Relaxed surfaces of Zr2As (I4/mmm)

Miller indices refer to the conventional cell with roughly a = 4.0 Å, c = 15.0 Å. A slab's termination, or an adsorbate's site, needn't be the most stable one. Unless it was free, the lattice is the bulk crystal's, which may come from another functional.

A (112) slab (6 As and 12 Zr atoms), relaxed in RPBE:
18
Lattice="5.631 0 0 0 8.1565 0 0 0 21.4709" pbc="T T F"
As 0 1.138 7.546
Zr 2.816 1.577 8.033
Zr 1.409 6.837 7.995
Zr 4.222 6.837 7.995
As 2.816 4.315 8.512
Zr 0 3.672 8.648
As 2.816 8.145 10.151
Zr 0 0.599 10.39
Zr 1.408 5.727 10.735
Zr 4.223 5.727 10.735
Zr 2.816 2.698 11.081
As 0 3.309 11.32
Zr 2.816 7.782 12.823
As 0 7.138 12.959
Zr 0 1.72 13.438
Zr 1.406 4.617 13.475
Zr 4.225 4.617 13.475
As 2.816 2.159 13.925

A (112) slab with H added as an adsorbate (6 As, 1 H and 12 Zr atoms), relaxed in RPBE with the first 10 atoms held:
19
Lattice="5.631 0 0 0 8.1565 0 0 0 21.4709" pbc="T T F"
As 0 1.138 6.296
Zr 1.409 6.837 6.745
Zr 4.222 6.837 6.745
Zr 2.816 1.577 6.783
As 2.816 4.315 7.262
Zr 0 3.672 7.398
As 2.816 8.145 8.901
Zr 0 0.599 9.14
Zr 1.408 5.727 9.485
Zr 4.223 5.727 9.485
Zr 2.815 2.706 9.835
As 0 3.304 10.078
Zr 2.815 7.793 11.576
As 0 7.136 11.724
Zr -0.001 1.727 12.242
Zr 1.403 4.612 12.226
Zr 4.227 4.612 12.225
As 2.815 2.168 12.67
H 5.63 3.528 13.368

A (112) slab with H added as an adsorbate (6 As, 1 H and 12 Zr atoms), relaxed in RPBE with the first 10 atoms held:
19
Lattice="5.631 0 0 0 8.1565 0 0 0 21.4709" pbc="T T F"
As 0 1.138 6.296
Zr 1.409 6.837 6.745
Zr 4.222 6.837 6.745
Zr 2.816 1.577 6.783
As 2.816 4.315 7.262
Zr 0 3.672 7.398
As 2.816 8.145 8.901
Zr 0 0.599 9.14
Zr 1.408 5.727 9.485
Zr 4.223 5.727 9.485
Zr 2.816 2.697 9.824
As 0 3.295 10.086
As 0 7.165 11.63
Zr 2.816 7.759 11.624
Zr 0 1.722 12.218
Zr 1.421 4.645 12.191
Zr 4.21 4.645 12.191
As 2.816 2.173 12.678
H 2.816 6.025 13.095
